Relaxed surfaces of Cr3Ni2C (P4132)

Miller indices refer to the conventional cell with roughly a = 6.4 Å. A slab's termination, or an adsorbate's site, needn't be the most stable one. Unless it was free, the lattice is the bulk crystal's, which may come from another functional.

A (100) slab (8 C, 24 Cr and 16 Ni atoms, net moment 1.6 μB), relaxed in r2SCAN with the first 19 atoms held:
48
Lattice="6.3636 0 0 0 6.3636 0 0 0 26.4461" pbc="T T F"
Cr 1.895 3.481 10.801
Ni 4.319 4.339 11.234
Cr 0.265 5.595 11.335
Cr 6.033 2.354 11.922
Ni 2.038 1.161 12.05
C 0.784 3.926 12.336
Cr 4.474 0.304 12.395
Ni 3.616 2.728 12.828
Cr 2.36 5.038 12.93
Cr 5.601 4.442 13.517
Ni 0.43 0.447 13.644
C 4.029 5.557 13.93
Cr 1.287 2.883 13.99
Ni 5.226 2.025 14.422
Cr 2.917 0.769 14.524
Cr 3.513 4.01 15.111
Ni 1.144 5.203 15.239
C 2.398 2.438 15.524
Cr 5.071 6.06 15.584
Cr 5.371 4.598 7.165
C 4.703 0.319 7.416
Ni 0.153 0.525 7.512
Cr 1.08 2.892 7.796
Ni 4.784 2.116 7.978
Cr 2.869 0.475 8.076
C 2.736 2.34 8.725
Cr 3.454 4.169 8.766
Ni 1.105 5.191 8.811
Cr 5.028 6.008 9.357
Ni 5.886 3.606 9.603
Cr 0.947 1.35 9.755
Cr 3.9 1.944 10.363
Ni 2.723 5.908 10.445
C 5.544 0.873 10.711
Ni 5.939 3.631 16.033
Cr 0.785 1.311 16.105
Cr 4.044 1.959 16.647
Ni 2.714 5.907 16.845
Cr 1.872 3.49 17.066
C 5.574 0.85 17.25
Ni 4.315 4.332 17.628
Cr 0.171 5.482 17.655
Cr 6.054 2.546 18.367
Ni 1.82 1.011 18.479
Cr 4.296 0.231 18.678
Ni 3.456 2.654 19.001
C 1.601 2.78 18.959
Cr 2.096 4.829 19.169

A (100) slab (8 C, 24 Cr and 16 Ni atoms, net moment 0.5 μB), relaxed in r2SCAN with the first 19 atoms held:
48
Lattice="6.3636 0 0 0 6.3636 0 0 0 27.319" pbc="T T F"
Cr 0.822 1.326 11.208
Cr 3.945 1.922 11.795
Ni 2.752 5.916 11.922
C 5.517 0.807 12.208
Cr 1.895 3.481 12.268
Ni 4.319 4.339 12.7
Cr 0.265 5.595 12.802
Cr 6.033 2.354 13.389
Ni 2.038 1.161 13.517
C 0.784 3.926 13.802
Cr 4.474 0.304 13.862
Ni 3.616 2.728 14.294
Cr 2.36 5.038 14.396
Cr 5.601 4.442 14.983
Ni 0.43 0.447 15.111
C 4.029 5.557 15.397
Cr 1.287 2.883 15.456
Ni 5.226 2.025 15.889
Cr 2.917 0.769 15.99
Ni 2.084 1.284 7.322
Cr 4.619 0.602 7.665
Cr 2.239 5.107 8.034
Ni 3.577 2.889 8.053
Cr 5.713 4.44 8.571
Ni 0.494 0.484 8.792
C 4.063 5.492 8.815
Cr 1.246 2.882 9.076
Ni 5.248 2.082 9.523
Cr 2.959 0.773 9.633
Cr 3.52 4.05 10.218
Ni 1.139 5.194 10.331
C 2.392 2.469 10.607
Cr 5.051 6.066 10.632
Ni 5.941 3.647 11.14
Cr 3.523 4.009 16.604
Ni 1.158 5.235 16.731
C 2.361 2.484 17.035
Cr 5.09 6.075 17.029
Cr 0.86 1.255 17.51
Ni 5.953 3.556 17.464
Cr 3.871 1.83 18.17
Ni 2.819 5.943 18.367
Cr 1.816 3.529 18.698
C 4.685 0.094 18.973
Ni 4.456 4.413 19.076
Cr 0.234 5.711 19.108
C 6.32 3.812 19.402
Cr 5.809 1.924 19.499

A (110) slab (12 C, 36 Cr and 24 Ni atoms, net moment 0.9 μB), relaxed in r2SCAN with the first 28 atoms held:
72
Lattice="6.3636 0 0 0 9.0087 0 0 0 27.921" pbc="T T F"
C 0.807 3.385 11.644
Ni 5.203 0.648 11.725
Ni 2.728 6.204 11.772
Cr 1.326 1.498 12.118
Cr 0.304 5.292 12.074
Cr 0.769 7.898 12.475
Cr 2.354 3.856 12.843
C 5.557 6.693 12.843
C 2.438 8.973 12.815
Cr 5.595 3.019 12.85
Cr 4.01 7.893 13.312
Cr 3.481 1.49 13.627
Cr 4.442 5.29 13.663
C 3.926 3.361 13.925
Ni 5.916 0.64 13.99
Ni 2.025 6.195 14.038
Ni 1.161 2.273 14.61
Ni 0.447 4.537 14.598
Cr 6.06 7.127 14.749
Cr 1.922 8.716 14.744
Cr 2.883 4.176 15.449
Cr 5.038 2.668 15.459
Ni 4.339 0.084 15.648
Ni 3.635 6.827 15.662
C 0.807 7.898 16.149
Ni 5.203 5.161 16.229
Ni 2.728 1.709 16.277
Cr 0.304 0.797 16.578
C 0.772 7.847 7.118
Cr 0.323 0.664 7.611
Cr 1.269 6.081 7.703
Cr 0.832 3.38 8.046
C 2.509 4.528 8.188
C 5.541 2.094 8.27
Cr 5.685 7.51 8.492
Cr 2.222 8.319 8.468
Cr 3.999 3.382 8.732
Cr 4.496 0.776 9.218
Cr 3.421 5.95 9.192
C 3.914 7.849 9.291
Ni 2.084 1.634 9.426
Ni 5.872 5.116 9.404
Ni 0.484 0.045 10.141
Cr 6.04 2.637 10.224
Cr 1.949 4.158 10.236
Ni 1.119 6.722 10.151
Cr 5.024 7.193 10.947
Cr 2.919 8.669 10.947
Ni 3.63 2.309 11.119
Ni 4.352 4.575 11.131
Cr 1.326 6.015 16.609
Cr 0.771 3.401 16.983
C 2.427 4.493 17.342
Cr 2.411 8.356 17.303
C 5.567 2.181 17.371
Cr 5.585 7.536 17.36
Cr 4.031 3.407 17.789
Cr 4.393 0.799 18.134
Cr 3.512 6.002 18.116
Ni 1.98 1.714 18.541
Ni 5.976 5.141 18.465
C 3.91 7.877 18.496
Ni 0.44 0.031 19.071
Ni 1.19 6.812 19.097
Cr 6.086 2.59 19.288
Cr 1.932 4.242 19.286
Cr 5.176 7.179 19.938
Ni 3.645 2.338 20.018
Ni 4.36 4.568 20.02
Cr 2.838 8.751 19.996
Ni 5.146 0.595 20.567
Ni 2.876 6.245 20.553

A (111) slab (12 C, 36 Cr and 24 Ni atoms, net moment 2.5 μB), relaxed in r2SCAN with the first 28 atoms held:
72
Lattice="8.9995 0 0 4.4998 7.8044 0 0 0 25.3144" pbc="T T F"
C 4.528 2.537 10.821
Cr 9.698 2.613 10.817
Cr 6.398 5.951 10.796
Cr 10.893 7.177 10.806
Ni 0.012 0.021 11.127
Ni 7.37 1.688 11.53
Ni 3.88 5.576 11.549
Ni 2.236 0.652 11.582
Cr 4.851 1.104 12.135
Cr 3.069 3.081 12.098
Cr 5.621 3.668 12.087
C 10.169 3.233 12.6
C 6.721 5.193 12.587
C 10.08 7.103 12.647
Cr 8.268 3.907 12.675
Cr 10.55 5.214 12.661
Cr 8.18 6.578 12.672
Cr 5.628 6.764 13.229
Cr 9.356 1.523 13.287
Cr 11.981 7.398 13.257
Ni 2.878 1.011 13.838
Ni 6.737 2.043 13.79
Ni 3.872 4.929 13.815
Ni 4.513 2.683 14.233
Cr 5.199 0.019 14.493
Cr 10.898 3.356 14.473
Cr 6.393 4.582 14.482
C 4.528 7.747 14.498
Cr 5.142 5.08 7.071
Ni 4.511 2.72 7.615
Ni 6.802 3.249 7.938
Ni 3.862 0.429 7.975
Ni 2.878 4.389 7.976
Cr 9.4 3.697 8.492
Cr 7.554 5.578 8.517
Cr 10.043 6.373 8.519
C 6.78 0.022 8.766
C 10.053 1.885 8.848
C 5.641 5.939 8.779
Cr 12.697 6.512 9.033
Cr 1.575 0.047 9.102
Cr 8.199 1.341 9.151
Cr 5.643 1.503 9.477
Cr 2.951 2.222 9.527
Cr 4.889 4.152 9.61
Ni 7.357 3.583 10.17
Ni 11.216 4.654 10.177
Ni 8.372 7.515 10.166
Ni 9.005 5.25 10.587
Ni 9.006 5.225 14.782
Ni 8.374 2.977 15.217
Ni 11.24 5.889 15.216
Ni 7.382 6.895 15.175
Cr 1.127 1.109 15.748
Cr 7.538 0.494 15.76
Cr 4.92 6.302 15.877
Cr 3.706 4.032 16.223
Cr 3.717 1.305 16.309
Cr 6.017 2.615 16.255
C 5.599 0.628 16.376
C 2.241 2.67 16.384
C 5.55 4.494 16.476
Cr 10.173 4.26 16.821
Cr 7.367 4.971 16.826
Cr 9.342 6.657 17.116
Ni 11.913 6.222 17.422
Ni 6.711 7.376 17.383
Ni 8.265 2.562 17.567
Ni 8.944 0.231 17.765
C 8.724 4.353 17.928
Cr 6.53 0.752 18.163
Cr 1.709 1.952 18.227

A (211) slab (16 C, 48 Cr and 32 Ni atoms, net moment 0.2 μB), relaxed in r2SCAN with the first 37 atoms held:
96
Lattice="8.9995 0 0 0 11.0296 0 0 0 24.8327" pbc="T T F"
Cr 8.268 6.581 10.56
Ni 2.878 3.463 10.692
C 6.721 7.823 10.907
Ni 6.736 0.205 11.047
C 0.028 2.236 10.958
Cr 5.199 2.31 10.979
Ni 6.737 4.453 10.991
Cr 1.551 7.819 10.983
Ni 2.87 1.199 11.343
Cr 8.18 9.101 11.448
Ni 4.513 4.908 11.622
C 1.081 9.604 11.599
Cr 0.351 0.447 11.719
Ni 3.872 7.165 11.976
Cr 5.628 9.091 12.035
Cr 1.898 5.463 12.072
Cr 7.569 2.324 12.343
Cr 2.981 9.679 12.273
Cr 1.121 2.881 12.528
Cr 6.393 6.616 12.49
Ni 8.379 4.858 12.657
Cr 4.856 0.458 12.945
C 5.669 2.299 12.867
Ni 0.012 7.12 13.009
Cr 3.769 2.91 13.162
Ni 7.377 10.822 13.293
C 2.222 4.152 13.509
Ni 2.238 0.781 13.593
Cr 6.051 4.147 13.585
Ni 2.236 7.563 13.648
C 4.528 9.594 13.56
Cr 0.699 9.668 13.58
Ni 7.37 8.557 13.944
Cr 3.68 5.429 14.05
Ni 0.014 1.237 14.223
C 5.581 5.932 14.201
Cr 4.851 7.805 14.32
Cr 7.393 9.39 7.206
Ni 8.299 1.161 7.549
C 5.547 9.697 7.513
Cr 0.976 10.317 7.558
Cr 4.835 7.799 7.817
Ni 0.004 3.411 7.933
Cr 3.691 10.242 8.084
C 2.267 0.549 8.16
Ni 7.235 7.092 8.22
C 5.865 5.853 8.292
Cr 0.634 6.15 8.349
Cr 6.043 0.422 8.403
Ni 2.215 8.22 8.435
Ni 2.22 3.909 8.502
Ni 7.348 4.816 8.717
C 5.513 2.234 8.9
Cr 3.665 1.707 8.979
Cr 4.91 4.165 9.011
Ni 8.96 8.542 8.972
Cr 1.123 1.71 9.326
Ni 8.347 10.806 9.401
Cr 6.351 9.157 9.483
Cr 7.431 2.328 9.634
Cr 3.097 5.965 9.676
Cr 1.924 10.331 9.922
Ni 3.866 8.519 10.049
Cr 5.486 6.611 10.085
C 1.208 5.952 10.211
Cr 0.347 4.13 10.299
Ni 4.52 10.781 10.451
Cr 1.13 5.442 14.536
Ni 8.411 3.528 14.557
Cr 6.437 1.745 14.671
Cr 7.52 5.958 14.917
Cr 3.022 9.705 14.921
Cr 1.845 2.919 15.071
Cr 5.638 10.229 15.13
Ni 3.862 1.208 15.241
Ni 4.522 3.461 15.635
Cr 0.346 7.732 15.609
C 1.104 9.652 15.574
Cr 8.233 10.279 15.719
Ni 2.824 7.131 15.929
Cr 1.533 0.532 16.15
Ni 6.759 8.135 16.142
C 6.748 0.458 16.245
Ni 6.767 3.84 16.189
Cr 5.254 5.955 16.239
Ni 2.816 4.847 16.448
C 1.361 6.009 16.359
Cr 8.204 1.832 16.519
Ni 4.488 8.581 16.701
Cr 0.348 4.237 16.788
C 1.018 2.296 16.982
Ni 3.801 10.866 17.13
Cr 5.53 1.741 17.158
Cr 2.044 9.135 17.295
Cr 2.918 2.519 17.352
Cr 6.16 10.143 17.67

A (210) slab (16 C, 48 Cr and 32 Ni atoms, net moment 0.1 μB), relaxed in r2SCAN with the first 36 atoms held:
96
Lattice="6.3636 0 0 0 14.2353 0 0 0 25.2148" pbc="T T F"
Cr 1.922 12.275 10.758
Ni 5.203 8.433 11.043
Ni 3.635 10.192 11.032
C 3.926 1.765 11.137
C 5.557 5.268 11.165
Cr 0.769 6.528 11.198
Ni 1.161 0.516 11.443
Cr 4.442 3.677 11.5
Cr 1.326 9.115 11.685
Ni 4.339 12.346 11.736
C 0.807 11.055 11.832
C 2.438 7.44 11.86
Cr 4.01 6.258 11.99
Ni 0.447 2.668 12.148
Ni 2.025 4.417 12.142
Cr 5.038 0.622 12.374
Cr 2.883 2.056 12.841
Cr 0.304 12.728 12.843
Ni 2.728 13.689 12.846
Cr 5.595 10.327 12.861
Cr 6.06 5.076 13.111
Cr 3.481 8.63 13.113
Cr 2.354 11.122 13.119
Ni 5.916 7.709 13.188
Cr 1.922 6.585 13.609
Ni 5.203 2.744 13.893
Ni 3.635 4.503 13.882
Cr 0.769 0.838 14.048
C 3.926 10.311 13.988
C 5.557 13.814 14.016
Ni 1.161 9.062 14.294
Cr 4.442 12.223 14.35
Cr 1.326 3.425 14.535
Ni 4.339 6.656 14.586
C 2.438 1.751 14.711
C 0.807 5.365 14.683
Cr 5.752 7.46 7.228
Cr 3.094 13.796 7.212
Cr 0.403 10.026 7.309
Cr 5.785 2.384 7.529
Cr 2.22 8.322 7.452
Ni 2.691 11.248 7.456
Ni 5.915 4.904 7.599
Cr 3.532 5.735 7.554
Cr 1.96 3.691 7.881
C 3.933 7.55 8.065
C 5.324 10.991 8.147
Ni 5.247 0.023 8.293
Ni 3.568 1.674 8.299
Cr 0.567 12.28 8.387
Ni 1.199 6.178 8.543
Cr 4.429 9.387 8.7
C 2.438 12.883 8.818
Cr 1.327 0.518 8.891
C 0.822 2.458 8.885
Ni 4.301 3.816 8.911
Ni 0.466 8.351 9.313
Ni 1.992 10.123 9.337
Cr 4.13 12.003 9.27
Cr 5.046 6.37 9.516
Cr 5.615 1.775 10.042
Cr 0.294 4.158 9.968
Ni 2.711 5.169 10.018
Cr 2.932 7.734 9.975
Cr 3.429 0.068 10.273
Cr 2.321 2.588 10.297
Cr 6.023 10.777 10.268
Ni 5.909 13.414 10.377
Cr 4.05 0.587 14.828
Ni 0.439 11.194 14.96
Ni 2.009 12.954 14.97
Cr 5.066 9.128 15.124
Cr 0.281 7.024 15.645
Cr 5.547 4.637 15.674
Ni 2.802 8.026 15.699
Cr 2.88 10.524 15.739
Cr 3.525 2.965 15.899
Ni 6.001 2.082 16.032
Cr 2.419 5.475 15.967
Cr 6.13 13.552 16.047
Cr 1.884 1.063 16.485
Ni 5.209 11.258 16.655
Ni 3.562 13.04 16.709
Cr 0.549 9.37 16.759
C 1.636 13.437 16.841
Ni 1.307 3.568 17.073
C 3.728 4.517 17.09
Ni 4.353 1.033 17.234
Cr 4.426 6.418 17.245
C 2.388 9.332 17.294
C 6.065 7.72 17.432
Cr 1.417 11.607 17.459
Cr 4.323 8.946 17.592
Ni 0.36 5.665 17.691
Ni 1.758 7.52 17.715
Cr 5.192 3.528 17.929
